Relaxed structures: amorphous Ag5Te78S17

A learned potential made each cell by melting and quenching, and DFT then relaxed it at 0 K.

A cell of the glass, with its volume free (Ag4S17Te77), relaxed in r2SCAN+rVV10:
98
Lattice="14.8599 0 0 0 14.8599 0 0 0 14.8599" pbc="T T T"
Te 4.151 9.067 0.161
Te 12.007 14.739 0.289
Te 0.582 6.734 0.472
Te 10.055 9.806 0.842
Te 1.517 12.784 0.787
Te 4.072 1.188 0.873
S 5.248 11.075 0.897
Te 6.717 3.049 1.149
Te 9.11 4.41 2.007
Te 12.193 12.092 2.029
Te 5.967 7.537 2.131
Te 0.332 2.042 2.183
Te 7.901 0.481 2.33
S 11.53 1.32 2.318
Te 2.793 3.277 2.351
Te 11.688 7.383 2.409
Te 1.727 10.524 2.47
Te 5.351 14.429 2.741
Te 0.554 5.914 3.151
S 3.859 6.487 3.198
Te 8.559 10.212 3.332
Ag 14.153 13.32 3.499
Te 12.778 5.181 3.696
S 3.605 11.088 3.798
Te 10.27 12.862 3.997
Te 1.672 14.502 3.967
Te 7.869 6.103 4.159
Te 11.999 0.247 4.419
Te 8.63 2.19 4.678
Te 10.021 8.669 5.119
Te 6.05 2.956 5.217
S 3.792 6.332 5.194
Te 12.211 10.527 5.565
Te 2.884 12.547 5.72
Te 6.859 12.593 5.675
Te 10.111 4.596 5.931
S 2.653 7.991 5.917
Te 13.929 8.348 6.035
S 14.802 4.68 6.135
Te 2.256 1.817 6.212
Te 14.034 2.449 6.46
Te 0.729 10.926 6.487
Te 6.36 9.413 6.667
Te 6.647 6.611 6.879
Te 5.495 14.749 6.896
Te 11.955 7.049 7.552
Te 9.087 11.942 7.61
Te 11.511 2.942 7.743
Te 6.091 2.507 8.063
Te 14.295 13.324 8.135
Te 9.619 14.609 8.098
Te 1.963 14.592 8.156
Te 3.099 3.577 8.342
Te 2.894 7.726 8.311
Te 0.683 5.135 8.612
Te 8.803 6.139 8.646
Te 11.848 11.106 8.605
Te 4.845 9.715 8.955
Te 5.888 13.663 9.487
Ag 13.48 3.525 9.745
Te 12.592 8.241 9.942
Te 2.911 12.085 10.208
S 13.146 14.771 10.2
Te 5.364 5.12 10.263
Te 0.657 10.419 10.257
S 5.683 0.98 10.431
S 8.961 9.521 10.688
S 14.338 1.427 10.753
Te 7.513 7.386 10.788
S 7.592 11.006 10.896
Te 9.801 14.837 10.878
S 1.348 5.469 11.144
Te 10.176 3.116 11.178
S 10.598 5.574 11.373
Te 13.033 5.732 11.423
Te 11.256 11.627 11.606
Ag 3.677 1.697 11.741
Te 3.112 7.112 11.711
Te 2.157 14.156 12.108
Te 13.573 13.111 12.317
Te 5.779 3.555 12.45
Te 1.186 9.144 12.619
Te 7.589 14.815 12.667
Te 1.626 3.181 12.849
S 5.121 8.812 12.855
Te 11.967 9.383 13.188
Te 6.855 11.125 13.282
S 10.202 2.643 13.579
S 12.14 2.166 14.038
Te 3.865 12.656 14.01
Te 9.426 5.689 14.336
Te 8.768 12.983 14.331
Te 0.464 1.111 14.377
Te 8.121 8.191 14.438
Te 14.085 10.968 14.488
Te 5.451 5.423 14.648
Ag 2.672 4.878 14.804
Te 12.502 6.289 14.799

A cell of the glass, with its volume free (Ag6S17Te79), relaxed in r2SCAN+rVV10:
102
Lattice="14.9609 0 0 0 14.9609 0 0 0 14.9609" pbc="T T T"
S 1.119 7.629 0.041
Te 7.601 4.408 0.101
Ag 11.822 6.519 0.138
Te 0.807 10.178 0.208
S 5.237 11.6 0.238
Te 0.239 4.076 0.274
Ag 8.688 11.007 0.551
Te 4.962 9.104 0.902
Te 9.475 0.259 1.338
Te 3.638 2.334 1.32
Te 8.974 7.33 1.277
Te 12.772 9.666 1.417
S 6.687 12.398 1.398
Te 13.373 2.475 1.627
Te 0.327 14.445 1.591
Te 2.891 13.266 1.661
Te 11.945 14.077 1.839
Te 11.296 4.189 2.044
Te 4.267 6.283 1.967
Te 5.938 1.005 2.112
S 13.19 7.52 2.109
S 9.827 9.454 2.223
Te 1.49 6.963 2.303
Te 7.459 3.564 2.771
S 13.469 10.972 3.323
Te 1.65 9.814 3.57
Te 4.457 9.554 3.65
Ag 5.547 12.167 3.702
Te 2.696 2.863 3.927
Te 8.866 5.951 4.067
Te 11.055 11.535 4.08
Te 3.337 13.699 4.381
Te 8.556 0.19 4.484
S 14.293 4.777 4.459
Te 7.953 9.196 4.53
Te 11.695 5.303 4.558
Te 8.14 12.151 4.848
Te 11.848 0.716 4.85
Te 14.751 0.723 5.017
S 1.843 11.81 5.116
Te 4.97 1.883 5.245
Te 5.624 6.143 5.347
Te 2.785 5.952 5.658
Te 10.846 8.854 5.889
Ag 14.688 12.987 5.877
S 14.243 8.002 6.215
Te 11.978 12.947 6.474
Te 14.733 5.506 6.642
Te 6.504 8.856 6.862
S 2.941 7.986 7.125
Te 7.807 0.792 7.167
Te 0.475 2.238 7.2
Te 9.099 3.246 7.248
Te 11.833 2.474 7.42
Te 9.778 6.761 7.542
Te 3.302 14.221 7.581
Te 4.261 2.999 7.828
Te 6.28 4.912 7.758
Te 7.754 11.298 7.841
Te 11.755 10.424 8.084
Ag 5.46 12.73 8.076
Te 1.469 12.176 8.151
Te 14.621 8.973 8.379
S 1.799 7.585 8.724
Te 12.47 14.584 9.1
Ag 0.113 0.636 9.465
Te 4.37 10.331 9.462
Te 9.323 14.054 9.823
S 0.504 4.378 9.948
Te 13.006 6.313 10.042
Te 11.655 3.782 10.091
Te 10.603 7.72 10.131
Te 6.482 14.381 10.236
Te 7.076 10.288 10.542
Te 2.588 1.173 10.732
Te 5.37 6.571 10.742
Te 12.964 12.292 10.747
Te 0.756 13.082 10.735
Te 3.961 3.776 10.89
Te 7.037 2.603 11.205
S 1.858 5.14 11.217
Te 9.833 11.797 11.436
Te 14.082 2.561 11.468
Te 7.727 5.309 11.741
S 1.165 9.077 11.65
Te 3.141 10.747 11.883
Te 10.287 1.572 12.295
Te 5.898 12.715 12.446
S 14.744 9.947 12.822
S 12.498 1.073 12.977
Te 4.23 7.613 13.036
Te 11.277 8.678 13.124
Te 1.361 1.807 13.177
Te 13.724 5.293 13.303
S 4.767 14.678 13.473
Te 8.588 8.751 13.677
Te 10.146 4.021 13.813
Te 6.361 1.474 13.978
Te 9.151 13.31 14.025
Te 0.094 13.016 14.208
Te 11.954 12.747 14.314
Te 4.031 5.069 14.478

A cell of the glass, with its volume free (Ag4S17Te77), relaxed in r2SCAN+rVV10:
98
Lattice="14.8437 0 0 0 14.8437 0 0 0 14.8437" pbc="T T T"
Te 2.615 8.092 0.215
Te 9.992 5.395 0.452
Te 3.425 4.006 0.674
Te 2.019 1.621 1.011
Te 9.716 8.189 0.996
Te 8.113 11.43 0.984
Te 2.595 12.181 1.448
Te 6.906 2.295 1.637
Te 10.323 12.987 1.72
Te 5.024 7.271 1.819
S 13.494 9.48 1.836
Te 14.379 2.693 1.853
Te 1.302 5.957 2.107
Te 0.429 13.733 2.15
Te 6.343 13.155 2.292
Te 8.17 4.577 2.551
Te 12.269 5.294 2.709
Ag 8.217 0.18 3.017
S 12.91 10.838 3.248
Te 10.177 2.001 3.296
S 10.902 11.058 3.273
Te 8.308 7.998 3.366
Te 4.893 9.686 3.43
Ag 3.797 5.114 3.496
Te 2.175 10.095 3.52
Te 12.191 0.172 3.774
Te 1.891 0.429 4.031
Te 5.079 2.532 4.228
Te 14.423 6.908 4.165
S 10.783 5.296 4.615
Te 5.215 12.559 5.067
Te 10.338 7.69 5.323
S 14.598 12.374 5.314
Te 14.004 2.517 5.476
Te 1.479 4.204 5.612
Te 7.897 11.147 5.605
Te 6.666 4.297 5.675
Te 8.577 13.946 5.721
Te 1.653 8.167 5.874
Te 3.862 6.426 6.052
Te 11.259 13.803 6.098
Te 5.771 8.635 6.265
S 10.169 10.342 6.407
Te 1.285 13.816 6.414
Te 3.226 2.233 6.472
Te 13.8 10.633 7.072
Te 10.878 3.554 7.219
S 5.936 0.787 7.452
Te 7.818 2.299 7.503
Te 14.201 0.939 7.627
Te 4.554 12.633 7.864
Te 13.202 4.958 7.981
S 7.804 6.063 8.18
Te 2.867 10.4 8.312
Te 11.296 7.014 8.509
Te 9.692 9.692 8.764
Te 6.608 7.982 9.058
Te 0.638 7.402 9.225
Te 0.322 11.891 9.196
S 1.857 3.731 9.357
Te 11.376 1.962 9.515
Te 9.226 12.57 9.516
Te 13.099 8.865 9.561
Te 4.426 3.67 9.67
Te 12.577 13.229 9.653
Te 5.001 0.845 9.848
Te 4.218 6.857 10.038
Te 8.947 0.737 10.078
Te 7.775 4.392 10.098
Te 6.576 11.694 10.124
S 0.461 1.248 11.102
Te 3.614 10.324 11.123
Te 0.674 3.794 11.405
S 1.039 6.59 11.441
S 9.263 8.593 11.501
Te 11.641 4.434 11.688
Te 2.267 12.75 11.775
Te 12.082 13.055 12.334
Te 8 6.033 12.424
Te 3.545 0.78 12.483
Te 8.138 10.439 12.476
Te 4.142 3.731 12.704
Ag 3.4 6.868 12.677
Te 7.53 3.251 12.937
S 0.036 0.481 12.955
S 12.851 0.385 13.137
S 11.947 6.418 13.174
Te 0.058 8.941 13.196
Te 7.464 14.26 13.161
Te 10.307 2.644 13.403
Ag 1.191 11.529 14.017
Te 4.365 10.429 14.094
Te 6.57 8.754 14.31
Te 14.023 6.084 14.492
S 9.13 0.178 14.603
S 13.551 3.519 14.637
Te 13.355 10.859 14.598
Te 5.055 14.533 14.663

A cell of the glass, with its volume free (Ag6S17Te79), relaxed in r2SCAN+rVV10:
102
Lattice="15.0839 0 0 0 15.0839 0 0 0 15.0839" pbc="T T T"
Te 7.594 1.974 0.055
Te 5.698 13.798 0.109
Te 2.381 13.453 0.259
Te 4.907 8.38 0.41
Te 10.121 12.942 0.395
Te 10.306 4.528 0.614
Te 13.834 7.095 0.715
Te 7.08 6.621 0.854
Te 2.555 7.033 1.177
Te 11.131 7.141 1.2
Ag 5.302 1.33 1.376
Te 12.349 11.439 1.519
Te 10.735 0.333 1.617
Te 14.219 2.322 1.91
Te 4.807 4.044 1.979
Te 13.604 14.658 2.159
Te 8.447 10.123 2.392
Te 2.213 3.161 2.681
Te 1.496 13.916 2.81
S 0.19 10.389 2.926
Te 4.175 10.716 2.882
Te 8.134 12.784 3.221
Te 10.173 3.447 3.314
S 14.459 7.127 3.371
Ag 1.268 5.514 3.633
Te 7.526 6.371 3.561
Te 11.02 10.075 3.63
S 0.784 8.631 3.659
Te 4.784 15.023 3.724
Te 7.344 1.093 4.132
S 12.251 4.396 4.119
S 5.709 4.734 4.11
S 13.728 2.982 4.209
S 4.699 8.867 4.362
Te 13.768 11.541 4.541
Ag 7.254 9.06 4.749
Te 2.943 12.031 5.081
S 6.701 12.045 5.143
Ag 10.5 12.47 5.057
Te 11.249 0.016 5.33
Te 3.278 1.668 5.329
Te 2.917 6.281 5.799
S 8.472 5.196 6.036
Te 13.807 15.039 6.401
S 9.934 6.481 6.493
Te 9.204 9.051 6.748
Te 4.297 10.144 6.756
Te 0.328 11.459 6.816
Te 7.394 1.255 6.924
S 7.495 12.713 6.87
Te 13.76 7.205 6.952
Te 1.34 8.122 7.147
S 9.285 11.775 7.226
S 6.165 3.4 7.322
Te 1.871 4.075 7.373
Te 4.12 0.212 7.718
Te 13.551 2.864 7.887
S 7.526 4.744 7.93
Te 13.194 12.714 8.004
Te 10.76 2.64 8.132
Te 10.342 15.011 8.349
Te 1.577 14.925 8.745
Te 7.459 8.469 8.804
Te 13.273 5.462 9.057
Te 3.624 11.864 9.063
Te 4.362 5.777 9.435
Te 12.632 9.733 9.401
Te 1.296 2.377 9.904
Te 1.554 5.735 9.873
Te 0.418 9.753 10.166
Te 5.863 13.304 10.152
Te 7.308 1.369 10.295
S 9.08 7.506 10.366
S 9.285 0.071 10.701
Te 3.583 9.608 10.708
Te 13.43 0.378 10.938
Te 8.245 3.895 11.072
Te 3.798 2.732 11.186
Te 11.28 11.335 11.2
Te 7.183 11.298 11.431
Te 0.4 12.176 11.463
Te 12.113 3.228 11.626
Te 5.334 6.758 11.799
Te 4.137 0.378 12.544
Te 1.511 7.326 12.452
Te 8.517 8.394 12.546
Te 10.814 5.561 12.686
Te 13.536 6.749 12.734
Te 11.828 14.246 12.878
Te 0.257 0.912 13.038
Te 6.404 4.382 13.045
Te 14.51 3.91 13.063
Ag 3.456 10.561 13.27
Te 10.869 9.674 13.371
Te 14.674 11.214 13.915
Te 8.01 14.637 13.881
Te 6.085 11.124 14.023
Te 11.311 1.703 14.134
Te 2.364 5.229 14.173
Ag 14.117 13.936 14.603
Te 2.896 1.363 14.869
S 1.735 10.864 15.042

A cell of the glass, with its volume free (Ag4S17Te77), relaxed in r2SCAN+rVV10:
98
Lattice="14.8467 0 0 0 14.8467 0 0 0 14.8467" pbc="T T T"
Te 14.331 5.897 0.1
Te 2.598 12.126 0.064
Te 4.876 14.313 0.13
Te 2.513 2.66 0.156
S 12.957 11.739 0.213
Te 1.535 8.074 0.271
Te 10.321 8.71 0.269
S 6.549 1.361 0.445
S 12.98 9.686 0.384
Te 4.015 9.825 0.383
Te 0.684 0.568 0.578
Te 9.761 4.396 1.744
Te 1.273 4.453 1.849
Te 5.538 4.579 1.841
Te 7.397 10.823 1.831
S 13.273 12.466 2.112
Te 7.681 6.337 2.191
Te 12.543 2.787 2.449
Te 0.776 9.512 2.611
Te 12.589 6.651 2.712
S 9.402 1.051 3.065
S 11.501 12.234 3.095
S 11.65 10.125 3.277
Te 2.57 0.295 3.405
S 11.406 0.834 3.407
Te 3.533 9.561 3.454
Te 7.914 12.904 3.541
Te 3.802 5.779 3.759
Te 5.179 0.921 4.133
Te 14.81 6.993 4.339
S 6.127 8.595 4.264
Te 0.92 2.52 4.616
Te 9.749 9.607 4.671
S 8.433 1.551 4.809
Te 1.866 12.581 4.778
Te 10.8 6.647 4.944
Te 8.144 3.968 5.028
S 5.578 6.838 5.188
S 11.702 4.184 5.283
Te 5.815 12.555 5.323
Te 14.291 13.706 5.556
Ag 3.208 3.887 5.751
Te 14.025 4.65 6.06
Te 2.855 8.514 6.111
Te 0.701 10.187 6.239
Te 6.782 10.099 6.565
Te 4.768 1.796 6.699
Te 0.571 0.95 6.927
Ag 12.701 7.323 6.924
Te 11.226 9.952 7.084
Te 11.097 12.775 7.173
Ag 9.814 4.107 7.288
Te 10.78 1.166 7.491
Te 7.26 14.115 7.484
Te 1.981 5.61 7.615
Te 7.847 7.331 8.051
Te 3.232 13.274 8.078
S 11.174 5.862 8.663
Te 14.69 7.76 8.859
Te 7.307 11.746 8.968
Te 12.966 1.971 9.111
Te 1.112 11.532 9.107
Te 1.957 3.404 9.32
Te 5.409 6.942 9.339
Te 4.224 9.44 9.381
Te 5.581 3.361 9.504
Te 14.237 14.027 9.513
Te 13.106 9.974 9.622
Te 9.064 0.536 9.674
Te 8.339 3.388 9.71
Te 10.142 12.298 10.028
Te 9.706 7.332 10.185
Te 13.161 5.504 10.252
Te 4.391 13.977 10.465
Te 11.837 3.021 11.386
Te 2.699 0.998 11.617
Te 0.95 4.576 11.73
Te 7.721 9.184 11.677
Te 2.579 6.825 11.764
S 5.192 3.233 11.911
Te 4.842 10.512 11.886
Te 11.918 13.817 11.931
S 7.415 14.558 12.038
Te 2.079 11.483 12.054
Te 0.227 14.607 12.171
Te 13.131 9.707 12.437
Ag 0.936 8.968 12.486
Te 9.356 11.147 12.666
Te 6.443 5.171 12.92
Te 11.591 7.127 13.115
Te 7.791 1.655 13.249
Te 10.087 4.626 13.865
S 10.527 13.989 13.991
Te 4.116 6.013 14.167
S 10.051 1.069 14.277
Te 6.984 12.483 14.407
Te 7.588 7.784 14.475
Te 13.231 1.912 14.75

A cell of the glass, with its volume free (Ag6S17Te79), relaxed in r2SCAN+rVV10:
102
Lattice="14.9534 0 0 0 14.9534 0 0 0 14.9534" pbc="T T T"
Te 8.759 3.768 0.138
Te 12.179 9.306 0.095
Te 4.534 2.821 0.298
Te 11.223 2.477 0.749
Ag 12.035 13.244 0.966
Te 3.173 7.14 1.198
Te 1.757 1.704 1.326
Te 3.404 14.042 1.428
Te 9.213 7.253 1.462
Te 14.637 11.519 1.543
Te 5.534 11.753 1.477
Te 9.692 14.843 1.48
Te 13.938 0.417 1.581
Te 13.12 5.757 1.669
Ag 3.646 9.805 2.029
Ag 10.058 9.981 2.009
Te 14.09 8.568 2.094
Te 5.775 1.111 2.224
S 5.629 5.011 2.75
Te 7.466 3.39 3.073
S 14.761 4.676 3.054
S 8.699 13.215 3.116
S 9.806 1.571 3.271
Te 6.815 7.601 3.306
Te 10.904 6.054 3.519
Te 11.852 11.508 3.511
Te 2.101 13.118 3.708
Te 1.772 2.293 4.017
Ag 3.495 4.445 3.951
Te 1.423 6.587 3.957
Te 13.063 0.889 4.099
Te 8.167 9.98 4.128
S 10.123 13.003 4.521
Ag 4.429 1.717 4.68
Te 3.311 8.945 4.669
Te 5.97 12.767 5.047
Te 8.347 6.031 5.497
Te 3.716 14.186 5.731
Te 6.674 2.864 5.954
Te 10.991 3.062 5.974
Te 9.835 8.598 5.989
Te 12.344 10.355 6.043
Te 14.357 14.083 5.952
Te 8.876 1.107 6.094
Te 1.38 10.293 6.155
Te 14.241 4.104 6.27
Te 14.835 6.789 6.387
Te 4.097 5.133 6.728
S 0.724 0.591 7.096
S 9.828 4.765 7.181
Ag 5.389 11.247 7.287
Te 5.936 8.612 7.407
Te 11.782 14.157 7.539
Te 2.773 11.779 8.101
Te 11.758 7.067 8.179
Te 3.452 3.137 8.455
Te 3.628 7.426 8.462
Te 6.856 13.276 8.645
S 12.548 9.294 8.73
Te 14.856 3.315 8.921
Te 9.164 10.87 8.893
S 5.125 0.001 9.046
S 6.941 4.889 9.128
Te 9.186 1.06 9.16
Te 6.093 2.496 9.445
Te 14.165 12.474 9.407
Te 11.212 2.784 9.574
Te 7.664 8.591 9.649
Te 0.086 9.35 9.643
Te 12.906 0.03 9.871
Te 0.158 5.816 10.083
S 1.935 0.76 10.175
Te 2.958 10.004 10.324
Te 5.806 6.198 10.74
Te 3.291 13.774 10.78
Te 10.924 7.111 10.866
Te 8.222 12.423 10.996
Te 9.455 4.821 11.598
Te 0.701 12.543 11.844
Te 1.179 1.983 12.148
Te 13.411 5.548 12.194
Te 13.949 9.453 12.245
S 2.569 7.787 12.374
Te 2.795 4.323 12.575
S 7.601 6.018 12.587
Te 10.115 0.082 12.672
S 14.573 14.387 12.816
Te 11.875 2.172 12.933
Te 7.834 2.305 12.91
S 10.304 11.034 13.05
Te 12.038 12.79 13.141
Te 4.167 0.82 13.205
Te 5.146 8.529 13.269
Te 6.568 14.354 13.473
Te 5.108 11.914 13.658
Te 7.946 8.781 13.825
Te 0.575 4.66 14.131
Te 1.046 8.189 14.126
S 11.179 7.171 14.558
S 4.997 6.541 14.66
Te 1.915 10.892 14.9
Te 8.642 11.348 14.888
